Relaxed structures: amorphous Hf52La30Si18 oxide

A learned potential made each cell by melting and quenching, and DFT then relaxed it at 0 K.

A cell of the glass, with its volume free (Hf18La10O63Si6), relaxed in r2SCAN+rVV10:
97
Lattice="11.1107 0 0 0 11.1107 0 0 0 11.1107" pbc="T T T"
Si 0.287 4.437 0.208
Si 9.663 9.039 0.316
Hf 1.799 9.582 0.347
O 1.509 3.327 0.364
O 6.15 7.711 0.371
O 6.161 11.1 0.536
Hf 8.169 3.458 0.822
O 0.041 8.551 0.772
O 8.598 1.495 0.886
O 3.165 8.02 0.883
La 11.038 1.3 1.025
Hf 4.751 1.643 0.95
Hf 5.014 4.817 1.027
Hf 5.086 9.281 1.237
O 3.462 10.554 1.356
O 6.343 2.812 1.476
O 8.795 9.363 1.69
O 3.875 3.388 1.809
O 0.353 4.99 1.752
O 1.091 10.635 1.952
Hf 7.84 0.098 2.156
O 3.293 5.73 2.287
Si 3.055 7.325 2.427
Hf 2.068 3.967 2.47
O 8.606 4.207 2.519
O 6.123 5.389 2.543
O 4.47 1.184 2.801
O 1.673 1.968 2.793
La 7.492 7.27 2.791
O 6.386 9.711 2.775
O 4.461 8.082 2.917
O 9.865 0.455 2.974
Hf 2.72 0.275 3.133
O 1.75 7.82 3.155
La 10.886 9.143 3.395
O 9.601 7.242 3.612
O 7.579 1.204 3.788
La 10.229 5.105 3.92
La 6.57 3.523 4.02
O 1.35 4.301 4.281
O 1.504 10.44 4.646
O 4.027 10.691 4.644
Hf 5.224 9.024 4.683
Hf 9.342 0.974 4.876
O 6.86 7.884 4.89
O 4.393 2.634 5.088
O 9.4 10.064 5.118
O 9.798 2.929 5.21
O 8.074 5.162 5.16
O 4.13 7.825 5.797
O 5.361 4.846 5.939
O 6.183 10.306 5.972
Si 1.484 0.023 6.087
Hf 4.846 0.767 6.065
O 0.093 0.884 6.126
O 6.653 1.918 6.184
La 0.867 3.199 6.261
O 2.673 1.126 6.354
Si 4.338 3.629 6.364
La 8.057 8.977 6.549
O 2.996 4.484 6.76
O 10.564 5.286 6.909
Hf 8.615 5.065 6.976
Hf 4.369 6.359 7.047
O 8.77 0.791 7.154
Si 7.58 1.804 7.482
O 1.556 10.366 7.538
O 4.597 2.643 7.683
O 7.945 3.379 7.931
O 10.117 8.865 7.872
O 4.472 10.996 7.886
O 7.998 6.632 8.035
O 2.762 6.533 8.296
O 1.58 2.327 8.516
O 5.149 5.015 8.487
La 0.315 7.149 8.521
La 10.52 10.919 8.52
O 5.263 7.502 8.555
Hf 2.697 0.7 8.693
O 6.778 1.434 8.884
O 7.119 9.463 9.014
Hf 6.082 3.555 9.187
La 2.802 4.205 9.346
Hf 5.674 10.828 9.504
Hf 7.109 7.597 9.654
O 1.827 8.444 9.756
Hf 3.659 7.555 9.875
O 0.667 5.4 10.089
O 1.43 0.054 10.219
O 4.064 0.951 10.181
O 4.47 9.412 10.296
O 4.73 3.289 10.593
O 8.921 7.859 10.582
O 7.008 4.644 10.684
O 9.86 10.474 10.691
O 3.898 5.811 10.785
O 10.032 3.596 11.064

A cell of the glass, with its volume free (Hf18La10O63Si6), relaxed in r2SCAN+rVV10:
97
Lattice="10.9985 0 0 0 10.9985 0 0 0 10.9985" pbc="T T T"
O 7.738 4.885 0.153
O 1.705 8.541 0.17
O 7.828 9.094 0.174
O 5.954 0.263 0.252
Hf 7.703 6.991 0.345
Hf 1.421 10.429 0.321
O 3.83 6.347 0.541
Si 6.986 3.555 0.69
La 8.232 0.472 0.787
La 10.13 4.197 0.75
O 10.43 10.27 1.029
O 5.137 9.039 1.184
O 8.284 2.785 1.338
O 2.517 3.281 1.291
Hf 2.371 5.22 1.447
O 9.408 6.778 1.439
O 6.463 6.499 1.812
O 5.875 3.698 1.95
Hf 4.68 7.378 2.087
O 1.441 0.158 2.3
O 0.516 5.458 2.324
O 2.604 6.931 2.649
O 4.166 1.588 2.685
Hf 2.122 1.969 2.73
O 0.14 2.733 2.82
O 8.779 0.162 2.978
Si 5.366 2.6 3.099
Hf 10.348 6.967 3.104
Hf 10.554 10.323 3.082
La 5.469 10.442 3.269
O 6.616 1.639 3.411
O 0.826 8.555 3.517
O 3.631 9.004 3.549
O 6.58 8.397 3.623
O 9.387 5.179 3.708
O 4.702 6.105 3.737
O 2.364 4.344 3.776
Si 2.368 8.043 3.802
O 9.304 8.645 3.751
La 6.79 5.362 3.924
Hf 0.398 4.229 4.031
O 4.908 3.424 4.438
Si 7.869 8.521 4.589
O 10.694 0.521 4.722
O 2.212 1.737 4.788
La 8.617 1.752 4.772
O 0.024 6.396 5.075
Hf 3.521 5.42 5.163
O 2.483 7.279 5.292
O 8.009 7.04 5.362
O 7.696 9.867 5.47
O 5.067 0.371 5.604
O 7.872 4.017 5.616
O 10.566 3.659 5.748
Hf 9.399 5.328 5.897
Hf 4.027 2.049 5.992
Hf 1.031 0.774 6.203
O 1.296 9.796 6.247
O 5.046 5.672 6.41
O 3.025 3.905 6.53
Hf 0.614 7.828 6.647
O 7.765 1.243 6.843
O 5.379 8.903 6.766
Hf 6.539 10.62 6.989
O 2.793 1.002 7.209
O 9.893 8.434 7.219
O 5.369 2.656 7.361
La 3.397 9.671 7.532
O 8.5 5.533 7.7
O 10.976 5.93 7.658
La 6.558 7.1 7.669
O 0.09 1.713 7.785
Hf 4.512 4.397 8.088
La 7.631 3.148 8.209
O 1.682 8.022 8.298
O 7.315 9.553 8.555
O 5.172 0.051 8.713
O 6.238 4.925 8.722
O 3.075 5.694 8.659
Si 9.743 5.77 8.735
La 1.438 3.888 8.805
Si 10.748 1.244 9.332
La 9.529 9.283 9.302
O 3.601 3.051 9.395
O 9.96 4.307 9.39
O 4.093 8.576 9.509
O 0.51 10.78 9.5
O 9.162 0.956 9.552
O 9.31 6.923 9.761
Hf 2.669 7.221 9.935
O 6.346 7.398 9.945
Hf 4.62 1.411 10.093
Hf 5.864 9.41 10.257
O 0.345 2.298 10.408
O 6.319 2.717 10.472
O 1.355 5.489 10.745
O 3.085 0.442 10.841

A cell of the glass, with its volume free (Hf18La10O65Si7), relaxed in r2SCAN+rVV10:
100
Lattice="11.0966 0 0 0 11.0966 0 0 0 11.0966" pbc="T T T"
O 8.392 0.981 0.008
Hf 3.731 1.487 0.08
O 5.913 7.021 0.143
O 2.305 0.046 0.167
O 5.594 2.286 0.228
Si 9.768 1.84 0.301
O 3.226 5.926 0.723
Si 2.472 7.376 0.726
O 10.148 5.977 0.89
O 3.291 3.236 1.137
La 10.349 8.478 1.185
O 3.454 8.649 1.15
O 7.519 3.096 1.524
O 6.281 9.697 1.457
O 1.016 4.122 1.628
La 5.391 4.619 1.665
O 4.237 0.55 1.86
O 10.01 1.857 1.918
O 1.304 7.263 1.878
La 6.614 0.834 2.007
O 0.541 10.144 2.006
Hf 2.54 10.506 2.106
Hf 0.114 5.632 2.637
O 1.703 1.152 2.984
Hf 2.287 3.26 3.097
Hf 8.63 3.15 3.207
O 7.536 5.019 3.186
O 9.399 9.717 3.203
Hf 10.745 0.361 3.319
O 10.132 7.223 3.31
O 4.16 3.674 3.544
O 5.415 6.458 3.529
La 5.436 9.027 3.671
O 10.253 4.296 3.863
O 7.691 7.706 3.927
O 3.214 9.813 3.908
O 6.955 2.325 3.992
O 1.641 5.179 3.983
Si 6.946 6.228 4.075
Si 9.226 8.334 4.057
O 6.857 10.685 4.08
O 9.243 1.386 4.256
O 1.549 2.741 4.936
O 0.445 10.687 5.005
La 3.263 6.736 5.278
La 2.686 0.541 5.519
Hf 7.407 0.803 5.513
La 5.622 3.652 5.534
O 7.008 5.736 5.613
O 9.683 8.405 5.58
Hf 0.527 4.348 5.669
O 5.269 1.335 5.81
O 5.28 8.115 5.844
O 3.593 4.732 6.257
O 7.763 2.693 6.487
O 1.137 6.099 6.523
O 8.983 0.009 6.616
O 9.747 4.47 6.566
Hf 10.566 10.022 6.587
O 6.446 10.606 7.224
La 8.303 6.56 7.297
O 3.838 10.334 7.293
Si 8.9 3.346 7.421
O 1.145 3.518 7.424
O 3.168 7.653 7.385
O 2.996 1.655 7.561
Hf 5.151 8.819 7.709
O 0.614 0.229 7.782
Hf 5.088 1.024 7.876
O 5.104 3.131 7.902
Hf 3.218 3.68 7.905
O 0.62 8.675 7.965
O 9.17 8.728 7.978
O 9.834 2.239 8.129
Hf 1.739 6.745 8.335
O 6.143 6.751 8.441
Hf 0.631 2.04 8.701
O 8.304 4.275 8.657
O 6.858 1.567 8.937
Si 10.413 8.315 8.918
O 10.602 6.69 8.969
La 8.186 10.786 8.962
O 2.821 5.26 9.17
La 2.339 10.091 9.208
O 4.059 8.655 9.494
O 6.566 9.246 9.468
O 4.455 0.329 9.715
O 2.494 2.666 9.833
O 0.4 4.297 9.906
Si 6.598 6.283 9.943
O 8.213 6.563 9.946
Hf 9.755 5.169 10.237
O 10.295 9.303 10.166
Hf 7.22 2.896 10.346
O 6.315 4.727 10.406
O 1.685 7.637 10.394
O 11.015 1.399 10.504
O 9.248 3.322 10.884
Hf 2.102 4.352 10.968
Hf 5.37 8.903 10.986

A cell of the glass, with its volume free (Hf18La12O66Si6), relaxed in r2SCAN+rVV10:
102
Lattice="11.289 0 0 0 11.289 0 0 0 11.289" pbc="T T T"
Si 6.16 10.825 0.037
La 9.163 2.071 0.074
La 5.014 2.368 0.118
O 8.035 4.125 0.187
Hf 6.477 5.423 0.304
O 9.876 7.679 0.258
Hf 9.641 5.621 0.4
O 9.254 10.441 0.451
La 4.159 8.747 0.735
O 6.718 9.446 0.711
O 1.52 3.741 0.753
O 0.519 9.976 0.79
O 0.463 1.293 0.907
O 0.33 6.039 0.899
O 4.932 11.218 1.061
O 5.33 6.81 1.237
O 7.969 6.47 1.414
Hf 8.455 8.597 1.357
Hf 0.461 8.025 1.522
O 10.218 4.043 1.622
O 5.609 4.159 1.746
La 2.629 0.24 1.875
O 3.682 2.28 1.95
Hf 10.598 11.085 2.124
O 2.723 5.586 2.175
O 9.311 1.359 2.272
O 2.257 8.567 2.357
Hf 0.738 4.726 2.513
O 10.125 9.055 2.52
Hf 3.956 3.945 3.011
O 7.549 8.379 3.13
Hf 6.043 6.897 3.223
O 4.578 8.357 3.201
O 0.654 6.825 3.298
La 8.819 3.563 3.44
O 0.793 11.203 3.428
O 1.992 3.625 3.709
Hf 2.782 7.065 3.767
O 4.434 5.825 4.009
O 10.67 4.753 4.117
O 7.174 5.491 4.205
O 3.755 10.963 4.19
O 4.476 2.821 4.626
O 9.369 10.633 4.717
Hf 7.973 9.13 4.998
Hf 4.83 9.312 5.021
O 6.514 10.581 5.036
O 9.197 2.054 5.175
Hf 11.046 6.518 5.22
O 6.225 7.88 5.164
Hf 4.665 0.986 5.411
O 1.842 5.966 5.414
O 8.956 7.038 5.393
O 3.086 8.358 5.433
La 1.435 10.281 5.455
Si 9.579 0.568 5.726
Si 7.797 5.88 5.665
O 0.312 8.345 5.768
O 8.531 4.434 5.944
La 2.422 3.597 6.016
O 11.07 0.488 6.407
O 3.076 1.321 6.497
O 6.172 1.909 6.675
O 4.663 10.501 6.803
Hf 8.195 2.793 6.981
O 8.057 9.055 6.981
O 8.65 0.71 7.091
O 7.021 6.201 7.062
O 10.91 5.943 7.184
O 0.703 2.947 7.424
O 4.494 4.076 7.452
La 2.19 7.216 7.492
Si 5.484 2.864 7.871
La 6.794 10.685 7.954
Hf 10.997 1.363 8.307
O 9.566 2.987 8.332
O 6.847 3.668 8.312
O 2.08 9.313 8.291
Hf 11.151 4.484 8.534
Hf 5.659 5.648 8.542
La 8.871 7.473 8.533
O 4.148 6.833 8.695
La 3.366 0.143 8.795
O 5.011 1.839 8.989
O 1.634 5.24 8.964
O 1.01 0.23 9.162
O 10.546 9.282 9.481
O 9.562 0.471 9.561
O 8.05 9.481 9.612
O 9.891 5.504 9.74
O 7.006 6.438 9.838
O 5.433 10.412 9.909
O 0.105 2.746 10.049
Hf 1.204 9.592 10.12
Si 9.384 10.237 10.113
O 5.013 4.674 10.328
O 2.685 1.893 10.664
O 2.86 10.377 10.922
La 2.653 5.573 10.956
O 1.835 7.835 10.997
O 7.02 0.904 11.128
Si 1.231 2.372 11.21

A cell of the glass, with its volume free (Hf18La10O63Si6), relaxed in r2SCAN+rVV10:
97
Lattice="10.8877 0 0 0 10.8877 0 0 0 10.8877" pbc="T T T"
Hf 10.391 0.874 0.162
O 10.752 9.8 0.336
O 9.097 7.282 0.353
La 4.328 7.07 0.587
O 0.5 3.88 0.659
La 3.51 0.649 0.925
O 6.702 8.282 0.888
Si 2.096 3.981 0.961
Hf 10.639 5.864 1.034
Si 0.993 8.834 0.963
O 6.042 0.102 1.05
O 8.815 4.934 1.236
Hf 7.283 1.753 1.261
O 5.067 2.649 1.282
O 2.333 5.593 1.273
O 1.04 1.358 1.375
Si 8.17 7.946 1.5
O 9.427 2.002 1.642
O 0.342 7.662 1.924
O 2.061 9.675 1.886
O 5.34 5.68 2.152
O 8.525 9.294 2.346
O 2.258 3.438 2.502
O 4.708 8.556 2.639
Hf 0.128 2.734 2.655
O 7.156 3.264 2.732
Hf 6.444 9.835 2.689
O 8.081 6.918 2.785
O 0.038 5.033 2.924
Hf 5.224 3.893 2.992
O 4.551 0.036 3.185
O 7.266 0.722 3.173
Hf 8.251 4.908 3.28
Hf 2.01 5.452 3.577
Hf 3.058 9.372 3.589
O 2.745 7.355 3.8
O 0.064 1.394 4.122
O 9.473 3.501 4.146
O 3.863 4.974 4.209
O 4.426 2.525 4.337
La 5.249 6.918 4.295
La 9.716 8.071 4.317
Si 4.238 0.958 4.51
O 6.557 4.921 4.461
O 2.684 0.439 4.57
O 6.591 9.049 4.61
O 1.067 9.317 4.866
La 8.142 1.773 5.003
O 1.51 4.059 5.028
O 8.986 5.91 4.988
O 0.744 6.544 5.076
Hf 0.835 0.374 5.536
O 3.788 8.913 5.507
Hf 10.581 4.697 5.587
O 5.178 0.535 5.724
Hf 2.046 7.797 5.985
O 9.705 0.088 6.136
La 3.54 3.792 6.41
Hf 5.608 9.585 6.377
O 3.355 6.377 6.61
O 9.16 8.443 6.586
O 7.203 2.939 6.737
O 5.761 7.467 6.826
O 9.974 3.296 6.886
O 1.779 1.294 6.992
La 7.586 5.332 6.976
Si 8.911 9.947 7.142
O 7.338 10.437 7.187
O 10.377 5.791 7.365
O 5.243 5.08 7.673
Si 4.632 6.585 7.662
O 1.568 8.602 7.728
O 1.66 3.909 8.068
O 4.649 9.797 8.127
O 3.945 2.658 8.461
La 8.063 1.986 8.619
Hf 10.686 4.232 8.66
O 9.394 10.053 8.669
Hf 2.063 2.019 8.784
La 10.141 7.737 8.862
O 8.624 4.244 8.989
O 7.836 6.696 8.962
O 4.065 7.293 8.999
Hf 2.997 9.243 9.156
O 10.845 2.108 9.447
O 2.336 0.22 9.733
O 5.859 1.385 9.65
La 6.416 10.004 9.867
O 0.003 5.808 9.954
Hf 5.091 3.216 10.119
O 5.63 5.214 10.369
Hf 7.656 5.308 10.422
O 1.802 8.177 10.596
O 8.36 0.685 10.697
O 2.951 3.159 10.736
O 7.166 3.242 10.661
O 4.231 9.449 10.755

A cell of the glass, with its volume free (Hf18La10O63Si6), relaxed in r2SCAN+rVV10:
97
Lattice="10.955 0 0 0 10.955 0 0 0 10.955" pbc="T T T"
Si 0.511 4.174 0.062
Si 2.114 9.796 0.123
O 3.033 0.3 0.238
O 5.442 1.473 0.189
O 2.08 4.689 0.169
La 3.459 2.692 0.347
O 6.389 3.842 0.489
O 7.911 1.583 0.73
O 10.715 5.442 0.74
O 6.143 7.027 0.732
O 0.7 2.797 0.863
O 2.794 8.367 0.865
Hf 1.866 6.594 0.954
O 8.494 9.365 0.987
Hf 9.889 1.807 1.147
O 5.065 9.88 1.124
O 1.421 10.186 1.629
O 9.14 3.576 1.789
Hf 7.857 7.708 1.789
Hf 4.672 8.095 1.981
O 3.668 6.245 2.117
O 3.177 1.936 2.405
La 7.105 10.932 2.432
O 9.724 0.454 2.526
Hf 7.227 3.902 2.549
O 8.241 5.808 2.493
Hf 3.251 10.888 2.532
O 0.8 6.654 2.682
Hf 10.203 5.193 2.803
O 6.413 2.192 3.037
O 6.442 8.344 2.999
O 5.6 4.942 3.301
La 10.927 9.473 3.302
O 9.076 8.075 3.36
O 3.627 8.958 3.403
Si 4.082 5.454 3.538
O 10.888 3.512 3.709
O 4.911 0.251 3.769
O 2.821 4.511 3.836
O 2.065 0.054 4.156
La 1.935 2.423 4.353
O 8.086 3.907 4.426
O 7.686 0.655 4.798
O 10.102 5.655 4.822
O 4.082 6.487 4.812
Hf 5.744 1.711 4.919
La 7.694 6.521 4.897
La 1.535 6.14 5.413
O 0.421 8.227 5.45
Hf 9.827 3.654 5.517
O 9.847 10.175 5.575
O 3.957 2.446 5.69
La 3.788 9.848 5.678
Si 8.736 0.357 5.972
O 6.018 8.016 6.095
O 5.558 0.205 6.222
O 0.736 3.276 6.337
O 9.492 1.718 6.441
Si 10.156 8.738 6.373
O 6.307 5.292 6.511
O 8.77 7.88 6.541
O 6.311 2.535 6.837
Hf 4.732 6.575 6.81
O 3.089 7.893 7.085
O 9.066 4.588 7.161
O 3.359 5.025 7.204
O 8.061 10.604 7.329
O 1.904 10.622 7.409
Hf 4.167 3.081 7.619
O 0.88 6.161 7.569
Hf 6.929 8.593 7.83
Hf 7.252 4.101 7.873
O 10.644 8.902 7.918
Hf 6.39 0.761 7.987
La 0.596 1.806 8.202
O 5.37 9.796 8.243
Hf 1.751 8.907 8.337
O 5.756 7.094 8.549
O 4.549 1.325 8.723
O 5.351 4.154 8.831
La 9.815 6.33 8.803
O 2.552 3.139 8.866
Hf 2.156 5.309 8.915
O 7.284 2.399 9.232
O 8.275 8.095 9.222
O 0.211 4.179 9.43
O 7.681 5.333 9.395
O 3.186 9.395 9.704
O 6.892 10.765 9.785
La 9.247 10.102 9.909
O 3.794 5.957 9.977
O 1.236 6.948 9.962
O 10.222 1.294 10.116
Hf 5.78 5.787 10.123
O 0.793 9.691 10.123
Hf 4.828 10.593 10.13
Si 6.779 2.343 10.793
